Relaxed structures from a DFT study of interstitial N at the 30° Shockley partial in Si (Fd-3m)

They can include metastable forms and reference structures, such as a clean host or a free molecule. Learned potentials proposed many of the starting structures, and made any amorphous part.

The defect in the perfect supercell (NSi576, charge +1, net moment 1 μB), relaxed in r2SCAN:
577
Lattice="20.0042 -18.8602 0 20.0042 18.8602 0 0 0 15.3993" pbc="T T T"
Si 20.002 -16.505 -0.001
Si 22.224 -15.719 0
Si 15.559 -13.36 0
Si 22.224 -13.361 0
Si 17.781 -12.576 0
Si 24.446 -12.575 0.002
Si 17.781 -10.217 0
Si 24.446 -10.217 0.004
Si 13.338 -9.431 -0.001
Si 20.003 -9.432 0.002
Si 26.667 -9.429 0.007
Si 20 -7.074 0.002
Si 26.62 -7.069 0.038
Si 15.559 -6.288 0
Si 22.221 -6.288 0.007
Si 15.558 -3.929 -0.001
Si 22.221 -3.93 0.005
Si 28.861 -3.911 0.035
Si 11.115 -3.142 -0.001
Si 17.78 -3.145 0.001
Si 24.442 -3.143 0.012
Si 24.446 -0.784 0.006
Si 31.092 -0.714 0.049
Si 6.668 0 -0.001
Si 13.336 0.001 -0.001
Si 20.003 -0.001 0.001
Si 26.667 0.004 0.011
Si 33.339 -0.002 0.003
Si 6.668 2.359 -0.001
Si 26.671 2.361 0.004
Si 33.341 2.357 0.002
Si 8.89 3.144 0
Si 22.227 3.143 -0.001
Si 28.892 3.148 0.007
Si 35.562 3.142 0
Si 8.889 5.503 0
Si 28.895 5.505 0
Si 11.111 6.288 -0.001
Si 31.119 6.286 0
Si 11.105 8.647 0.006
Si 28.82 -6.273 0.067
Si 31.052 -3.048 0.102
Si 13.317 11.803 0.139
Si 18.891 -15.72 1.925
Si 18.891 -13.361 1.925
Si 25.559 -13.359 1.926
Si 14.448 -12.574 1.926
Si 21.113 -12.576 1.926
Si 14.448 -10.216 1.924
Si 21.112 -10.218 1.927
Si 27.777 -10.214 1.931
Si 10.006 -9.43 1.923
Si 16.67 -9.432 1.926
Si 23.333 -9.432 1.931
Si 29.998 -9.427 1.933
Si 10.009 -7.072 1.92
Si 16.669 -7.073 1.925
Si 23.313 -7.073 1.942
Si 12.229 -6.287 1.923
Si 18.89 -6.289 1.928
Si 5.559 -3.927 1.919
Si 12.226 -3.928 1.923
Si 18.89 -3.931 1.926
Si 25.541 -3.924 1.945
Si 7.781 -3.142 1.922
Si 14.447 -3.143 1.924
Si 21.111 -3.145 1.931
Si 34.444 -3.142 1.928
Si 1.11 -0.787 1.921
Si 7.781 -0.784 1.923
Si 14.448 -0.785 1.923
Si 21.114 -0.787 1.926
Si 27.772 -0.773 1.944
Si 34.447 -0.784 1.929
Si 3.333 -0.001 1.923
Si 10.003 0.001 1.924
Si 16.67 -0.001 1.923
Si 23.335 0 1.931
Si 36.672 -0.003 1.924
Si 3.333 2.358 1.924
Si 10.003 2.36 1.923
Si 16.671 2.357 1.917
Si 23.339 2.358 1.924
Si 29.996 2.389 1.946
Si 36.673 2.356 1.925
Si 5.555 3.143 1.925
Si 12.225 3.145 1.923
Si 18.894 3.142 1.92
Si 25.56 3.145 1.929
Si 32.228 3.144 1.929
Si 12.225 5.503 1.922
Si 18.896 5.5 1.913
Si 25.564 5.503 1.922
Si 32.23 5.502 1.926
Si 7.777 6.287 1.927
Si 14.447 6.291 1.913
Si 21.118 6.286 1.917
Si 27.785 6.289 1.926
Si 21.12 8.644 1.911
Si 27.788 8.646 1.92
Si 14.445 8.652 1.902
Si 16.67 9.433 1.904
Si 23.342 9.43 1.916
Si 16.666 11.792 1.881
Si 23.345 11.789 1.911
Si 18.893 12.571 1.903
Si 25.567 12.575 1.918
Si 18.891 14.93 1.915
Si 21.114 15.715 1.918
Si 29.98 -7.069 1.959
Si 25.524 -6.283 1.958
Si 32.194 -6.265 2.017
Si 32.213 -3.904 1.968
Si 27.759 -3.132 1.957
Si 29.984 0.042 1.968
Si 20.003 -16.504 3.849
Si 22.226 -15.718 3.85
Si 11.116 -10.215 3.849
Si 13.337 -9.431 3.85
Si 13.337 -7.072 3.849
Si 8.901 -6.286 3.843
Si 8.894 -3.927 3.846
Si 15.557 -3.929 3.85
Si 35.562 -3.928 3.846
Si 4.448 -3.143 3.844
Si 11.115 -3.143 3.848
Si 4.447 -0.784 3.846
Si 11.115 -0.784 3.848
Si 17.782 -0.79 3.846
Si 37.785 -0.787 3.847
Si -0.001 -0.002 3.847
Si 6.669 0.001 3.848
Si 13.337 0 3.848
Si 20.003 -0.004 3.85
Si 6.668 2.359 3.849
Si 13.337 2.358 3.846
Si 20.007 2.354 3.843
Si 8.891 3.144 3.849
Si 15.56 3.141 3.841
Si 22.228 3.141 3.848
Si 8.891 5.503 3.85
Si 15.562 5.5 3.834
Si 22.232 5.499 3.84
Si 11.114 6.287 3.848
Si 17.785 6.285 3.836
Si 24.453 6.286 3.846
Si 17.786 8.644 3.827
Si 24.457 8.644 3.839
Si 13.336 9.429 3.836
Si 20.009 9.429 3.834
Si 26.678 9.431 3.845
Si 20.013 11.787 3.825
Si 26.686 11.79 3.837
Si 15.566 12.574 3.819
Si 22.235 12.573 3.834
Si 22.23 14.932 3.841
Si 17.782 15.715 3.843
Si 15.558 -13.36 3.85
Si 22.225 -13.36 3.85
Si 17.78 -12.576 3.851
Si 24.448 -12.574 3.852
Si 17.779 -10.217 3.851
Si 24.446 -10.216 3.855
Si 20.001 -9.432 3.853
Si 26.667 -9.429 3.858
Si 19.993 -7.074 3.858
Si 26.657 -7.071 3.869
Si 15.558 -6.288 3.851
Si 22.21 -6.287 3.866
Si 28.878 -6.283 3.883
Si 22.217 -3.929 3.86
Si 28.886 -3.923 3.872
Si 17.779 -3.147 3.85
Si 24.436 -3.14 3.868
Si 31.106 -3.129 3.891
Si 24.442 -0.782 3.86
Si 31.11 -0.771 3.873
Si 26.663 0.007 3.867
Si 33.337 0.001 3.857
Si 26.668 2.365 3.858
Si 33.339 2.359 3.854
Si 35.562 3.142 3.851
Si 28.887 3.161 3.869
Si 28.892 5.514 3.857
Si 31.118 6.287 3.852
Si 11.113 8.646 3.851
Si 13.345 11.787 3.883
Si 16.689 11.785 5.734
Si 23.368 11.788 5.747
Si 18.892 -15.719 5.775
Si 18.892 -13.361 5.775
Si 25.561 -13.358 5.775
Si 14.447 -12.575 5.776
Si 21.114 -12.575 5.776
Si 14.447 -10.217 5.775
Si 21.113 -10.217 5.777
Si 27.783 -10.214 5.779
Si 10.005 -9.43 5.774
Si 16.669 -9.432 5.776
Si 23.334 -9.431 5.78
Si 10.006 -7.071 5.772
Si 16.665 -7.073 5.777
Si 23.33 -7.072 5.785
Si 30.005 -7.072 5.797
Si 12.226 -6.287 5.774
Si 18.885 -6.288 5.782
Si 25.552 -6.286 5.794
Si 32.228 -6.282 5.78
Si 5.561 -3.926 5.768
Si 12.225 -3.928 5.773
Si 18.887 -3.929 5.778
Si 25.555 -3.927 5.789
Si 32.228 -3.923 5.805
Si 7.783 -3.142 5.771
Si 14.446 -3.144 5.775
Si 21.108 -3.144 5.783
Si 27.777 -3.141 5.797
Si 34.453 -3.146 5.776
Si 1.113 -0.785 5.771
Si 7.782 -0.783 5.772
Si 14.447 -0.786 5.773
Si 21.112 -0.785 5.778
Si 27.779 -0.782 5.788
Si 34.451 -0.787 5.778
Si 3.335 0 5.772
Si 10.004 0.001 5.773
Si 16.671 -0.007 5.77
Si 23.332 0.002 5.783
Si 30.001 0.005 5.798
Si 36.674 -0.003 5.774
Si 16.675 2.349 5.762
Si 3.334 2.359 5.773
Si 10.003 2.359 5.773
Si 23.336 2.36 5.776
Si 30.003 2.364 5.787
Si 36.674 2.356 5.775
Si 5.557 3.144 5.775
Si 12.226 3.143 5.772
Si 18.896 3.136 5.766
Si 25.558 3.147 5.781
Si 32.227 3.143 5.78
Si 12.228 5.501 5.77
Si 18.902 5.493 5.756
Si 25.562 5.505 5.774
Si 32.229 5.501 5.777
Si 7.779 6.287 5.776
Si 14.453 6.278 5.761
Si 21.123 6.282 5.764
Si 27.782 6.294 5.78
Si 14.457 8.636 5.751
Si 21.129 8.64 5.755
Si 27.786 8.651 5.774
Si 10.002 9.43 5.779
Si 16.679 9.426 5.753
Si 23.349 9.429 5.762
Si 18.912 12.572 5.751
Si 25.582 12.576 5.76
Si 18.899 14.93 5.765
Si 21.12 15.716 5.767
Si 20.072 11.783 7.646
Si 20.004 -16.503 7.698
Si 22.226 -15.718 7.699
Si 15.558 -13.361 7.7
Si 22.226 -13.359 7.7
Si 17.78 -12.576 7.701
Si 24.449 -12.574 7.701
Si 11.115 -10.216 7.699
Si 17.78 -10.217 7.701
Si 24.448 -10.215 7.703
Si 13.336 -9.431 7.7
Si 20.002 -9.432 7.703
Si 26.67 -9.43 7.705
Si 13.335 -7.072 7.7
Si 19.999 -7.073 7.704
Si 26.671 -7.072 7.714
Si 8.895 -6.286 7.697
Si 15.556 -6.287 7.702
Si 22.22 -6.288 7.709
Si 28.896 -6.288 7.726
Si 8.892 -3.927 7.697
Si 15.556 -3.929 7.7
Si 22.222 -3.929 7.706
Si 28.894 -3.929 7.72
Si 35.571 -3.933 7.693
Si 4.451 -3.141 7.695
Si 11.114 -3.143 7.699
Si 17.777 -3.144 7.703
Si 24.443 -3.143 7.712
Si 31.118 -3.147 7.738
Si 4.449 -0.783 7.696
Si 11.114 -0.785 7.698
Si 17.779 -0.786 7.699
Si 24.446 -0.784 7.707
Si 31.116 -0.787 7.718
Si 37.787 -0.788 7.698
Si 0.001 -0.002 7.697
Si 6.67 0.002 7.698
Si 13.336 -0.001 7.699
Si 20.001 -0.001 7.702
Si 26.668 0.002 7.712
Si 33.34 -0.004 7.706
Si 6.67 2.36 7.699
Si 13.337 2.357 7.696
Si 20.004 2.357 7.696
Si 26.671 2.36 7.705
Si 33.339 2.355 7.703
Si 8.892 3.144 7.699
Si 15.565 3.126 7.687
Si 22.226 3.144 7.7
Si 28.892 3.147 7.71
Si 35.562 3.14 7.701
Si 8.893 5.503 7.7
Si 15.575 5.478 7.673
Si 22.229 5.502 7.693
Si 28.895 5.505 7.703
Si 11.117 6.286 7.697
Si 17.794 6.272 7.679
Si 24.451 6.289 7.698
Si 31.118 6.286 7.702
Si 11.12 8.644 7.698
Si 17.805 8.627 7.666
Si 24.455 8.647 7.692
Si 13.348 9.416 7.675
Si 20.025 9.425 7.678
Si 26.675 9.434 7.698
Si 13.369 11.774 7.657
Si 26.678 11.792 7.694
Si 15.594 12.568 7.66
Si 22.275 12.575 7.669
Si 22.235 14.933 7.691
Si 17.789 15.714 7.692
Si 32.24 -6.302 9.546
Si 16.822 11.765 9.502
Si 18.891 -15.721 9.624
Si 18.892 -13.362 9.624
Si 25.561 -13.358 9.625
Si 14.447 -12.576 9.626
Si 21.114 -12.576 9.626
Si 14.447 -10.217 9.624
Si 21.114 -10.217 9.626
Si 27.782 -10.216 9.627
Si 10.004 -9.43 9.624
Si 16.669 -9.432 9.626
Si 23.336 -9.432 9.629
Si 10.005 -7.071 9.622
Si 16.668 -7.073 9.626
Si 23.333 -7.073 9.631
Si 30.016 -7.08 9.648
Si 12.225 -6.286 9.625
Si 18.889 -6.288 9.629
Si 25.554 -6.287 9.636
Si 5.559 -3.926 9.62
Si 12.225 -3.928 9.624
Si 18.889 -3.93 9.627
Si 25.556 -3.929 9.635
Si 34.458 -3.154 9.623
Si 7.781 -3.142 9.623
Si 14.446 -3.143 9.625
Si 21.111 -3.144 9.63
Si 27.778 -3.144 9.641
Si 1.115 -0.784 9.621
Si 7.781 -0.784 9.623
Si 14.447 -0.784 9.624
Si 21.113 -0.786 9.626
Si 27.781 -0.785 9.636
Si 34.451 -0.794 9.628
Si 3.337 0.001 9.622
Si 10.003 0.001 9.624
Si 16.669 -0.001 9.625
Si 23.335 0.001 9.631
Si 30.003 0 9.642
Si 36.673 -0.006 9.624
Si 3.335 2.359 9.623
Si 10.004 2.359 9.623
Si 16.671 2.357 9.621
Si 23.337 2.359 9.625
Si 30.005 2.359 9.633
Si 36.673 2.353 9.624
Si 5.557 3.144 9.624
Si 12.226 3.145 9.623
Si 18.894 3.141 9.621
Si 25.559 3.145 9.629
Si 32.228 3.14 9.629
Si 12.23 5.504 9.621
Si 18.898 5.498 9.614
Si 25.562 5.504 9.623
Si 32.229 5.499 9.626
Si 7.78 6.286 9.626
Si 14.467 6.251 9.595
Si 21.119 6.286 9.618
Si 27.783 6.29 9.626
Si 14.49 8.597 9.566
Si 21.124 8.644 9.612
Si 27.786 8.648 9.622
Si 10.002 9.426 9.623
Si 16.707 9.412 9.586
Si 23.345 9.431 9.617
Si 23.349 11.789 9.614
Si 18.998 12.574 9.562
Si 25.569 12.576 9.62
Si 18.902 14.93 9.615
Si 21.122 15.719 9.618
Si 32.239 -3.944 9.658
Si 13.587 11.673 11.255
Si 15.736 12.534 11.386
Si 20.003 -16.506 11.548
Si 22.225 -15.719 11.549
Si 15.558 -13.363 11.549
Si 22.226 -13.36 11.549
Si 17.78 -12.577 11.55
Si 11.115 -10.216 11.548
Si 17.78 -10.218 11.55
Si 13.337 -9.431 11.549
Si 13.336 -7.072 11.549
Si 8.895 -6.286 11.548
Si 35.555 -3.973 11.534
Si 8.893 -3.927 11.547
Si 15.557 -3.929 11.549
Si 4.447 -3.143 11.546
Si 11.114 -3.142 11.549
Si 4.446 -0.784 11.547
Si 11.114 -0.784 11.548
Si 17.781 -0.786 11.549
Si 37.784 -0.795 11.547
Si 6.669 0 11.549
Si 13.336 0.002 11.549
Si 6.668 2.359 11.549
Si 13.337 2.36 11.548
Si 20.005 2.357 11.546
Si 8.891 3.144 11.549
Si 15.56 3.144 11.547
Si 22.226 3.143 11.549
Si 8.891 5.502 11.549
Si 15.562 5.503 11.543
Si 22.229 5.502 11.544
Si 11.113 6.292 11.549
Si 17.786 6.284 11.538
Si 24.451 6.288 11.547
Si 17.792 8.641 11.53
Si 24.454 8.646 11.543
Si 11.113 8.652 11.546
Si 13.363 9.349 11.474
Si 20.013 9.429 11.536
Si 26.675 9.432 11.547
Si 20.019 11.788 11.534
Si 26.678 11.79 11.545
Si 22.238 12.573 11.542
Si 22.23 14.932 11.544
Si 17.767 15.704 11.543
Si 20.002 18.855 11.547
Si 24.448 -12.575 11.551
Si 24.449 -10.216 11.553
Si 20.002 -9.433 11.552
Si 26.671 -9.43 11.554
Si 20 -7.074 11.552
Si 26.67 -7.071 11.558
Si 15.557 -6.288 11.551
Si 22.221 -6.288 11.556
Si 28.892 -6.283 11.572
Si 22.223 -3.929 11.555
Si 28.884 -3.926 11.57
Si 31.107 -3.155 11.588
Si 17.779 -3.145 11.552
Si 24.444 -3.143 11.559
Si 24.447 -0.784 11.555
Si 31.115 -0.792 11.564
Si 20.003 -0.001 11.551
Si 26.668 0.002 11.559
Si 33.339 -0.01 11.556
Si 26.671 2.36 11.553
Si 33.339 2.35 11.553
Si 28.892 3.148 11.555
Si 35.561 3.138 11.55
Si 28.895 5.505 11.55
Si 31.118 6.286 11.55
N 33.133 -6.409 12.647
Si 16.662 11.783 13.422
Si 18.889 -15.722 13.474
Si 18.891 -13.363 13.474
Si 25.558 -13.361 13.475
Si 14.447 -12.576 13.475
Si 21.113 -12.577 13.475
Si 14.448 -10.217 13.473
Si 21.114 -10.218 13.476
Si 27.782 -10.217 13.477
Si 10.004 -9.43 13.473
Si 16.67 -9.432 13.475
Si 23.335 -9.432 13.478
Si 30.003 -9.429 13.483
Si 10.006 -7.071 13.472
Si 16.669 -7.073 13.474
Si 23.333 -7.073 13.48
Si 12.227 -6.287 13.474
Si 18.89 -6.289 13.477
Si 25.554 -6.286 13.486
Si 5.559 -3.927 13.47
Si 12.225 -3.928 13.473
Si 18.89 -3.93 13.476
Si 25.552 -3.928 13.486
Si 34.429 -3.181 13.473
Si 7.781 -3.142 13.473
Si 14.447 -3.143 13.475
Si 21.112 -3.145 13.479
Si 27.772 -3.139 13.493
Si 1.11 -0.788 13.471
Si 7.781 -0.783 13.473
Si 14.447 -0.785 13.473
Si 21.114 -0.786 13.476
Si 27.778 -0.781 13.486
Si 34.448 -0.812 13.474
Si 3.332 -0.002 13.473
Si 10.003 0.002 13.474
Si 16.67 -0.001 13.474
Si 23.335 0 13.48
Si 30 0.006 13.488
Si 36.667 -0.01 13.472
Si 3.332 2.356 13.473
Si 10.003 2.361 13.473
Si 16.671 2.358 13.47
Si 23.338 2.359 13.474
Si 30.003 2.363 13.479
Si 36.671 2.35 13.474
Si 5.554 3.141 13.474
Si 12.225 3.147 13.473
Si 18.893 3.142 13.471
Si 25.56 3.145 13.478
Si 32.228 3.141 13.477
Si 12.226 5.507 13.472
Si 18.896 5.501 13.465
Si 25.562 5.503 13.472
Si 32.23 5.5 13.474
Si 7.776 6.285 13.476
Si 14.446 6.299 13.468
Si 21.118 6.286 13.468
Si 27.784 6.29 13.475
Si 21.121 8.645 13.463
Si 27.786 8.647 13.471
Si 14.447 8.662 13.451
Si 16.675 9.429 13.452
Si 23.343 9.43 13.468
Si 23.348 11.789 13.466
Si 18.887 12.567 13.458
Si 25.568 12.575 13.47
Si 18.888 14.926 13.464
Si 21.112 15.713 13.468
Si 29.894 -7.076 13.551
Si 32.153 -3.797 13.601
Si 32.009 -6.126 13.816
Si 11.116 -10.216 15.397
Si 13.339 -7.073 15.397
Si 8.896 -6.286 15.397
Si 8.893 -3.927 15.396
Si 35.553 -3.929 15.397
Si 4.445 -3.143 15.395
Si 4.446 -0.785 15.396
Si 11.114 -0.784 15.398
Si 17.781 -0.787 15.398
Si 37.782 -0.79 15.396
Si 13.336 2.36 15.396
Si 20.005 2.357 15.395
Si 15.559 3.145 15.393
Si 15.559 5.504 15.388
Si 22.23 5.501 15.393
Si 17.783 6.286 15.388
Si 24.452 6.287 15.397
Si 17.783 8.645 15.38
Si 24.454 8.646 15.392
Si 13.318 9.448 15.383
Si 20.006 9.429 15.386
Si 26.676 9.432 15.396
Si 20.009 11.788 15.379
Si 26.679 11.79 15.393
Si 15.538 12.577 15.357
Si 22.231 12.573 15.388
Si 22.227 14.931 15.391
Si 17.775 15.712 15.391
Si 20.001 18.856 15.397
